Relaxed point defects in InLuCu2O4 (P-6m2)

Each is one defect in a periodic cell, named by the atoms that it adds and removes. Nearby atoms may have rearranged, and its site needn't be the most stable one. Unless it was free, the lattice is the bulk crystal's, which may come from another functional.

One interstitial O atom (Cu12In6Lu6O25, net moment 2 μB), relaxed in r2SCAN with the lattice free:
49
Lattice="-5.0512 -2.9163 0 5.0512 -2.9163 0 0 0 22.8285" pbc="T T T"
O 0.002 -3.876 1.813
O -1.693 -0.98 1.813
O 1.698 -0.98 1.813
In 0.002 -0.001 2.808
In -1.681 -2.917 2.857
In 1.686 -2.917 2.857
O -3.379 -1.953 3.87
O 3.384 -1.953 3.87
O 0.002 -1.929 3.87
Cu -3.478 -2.01 5.696
Cu 3.483 -2.01 5.696
Cu 0.002 -1.814 5.696
O -3.49 -2.017 7.507
O 3.495 -2.017 7.507
O 0.002 -1.801 7.507
Lu -1.681 -2.917 8.36
Lu 1.686 -2.917 8.36
Lu 0.002 -0.001 8.919
O 0.002 -3.713 9.576
O -1.834 -1.061 9.576
O 1.839 -1.061 9.576
Cu 0.002 -3.825 11.402
Cu -1.737 -1.005 11.402
Cu 1.742 -1.005 11.402
O 0.002 -0.001 11.402
O 0.002 -3.713 13.227
O -1.834 -1.061 13.227
O 1.839 -1.061 13.227
Lu 0.002 -0.001 13.884
Lu -1.681 -2.917 14.443
Lu 1.686 -2.917 14.443
O -3.49 -2.017 15.296
O 3.495 -2.017 15.296
O 0.002 -1.801 15.296
Cu -3.478 -2.01 17.108
Cu 3.483 -2.01 17.108
Cu 0.002 -1.814 17.108
O -3.379 -1.953 18.933
O 3.384 -1.953 18.933
O 0.002 -1.929 18.933
In -1.681 -2.917 19.947
In 1.686 -2.917 19.947
In 0.002 -0.001 19.995
O 0.002 -3.876 20.991
O -1.693 -0.98 20.991
O 1.698 -0.98 20.991
Cu 0.002 -3.864 22.816
Cu -1.704 -0.986 22.816
Cu 1.708 -0.986 22.816
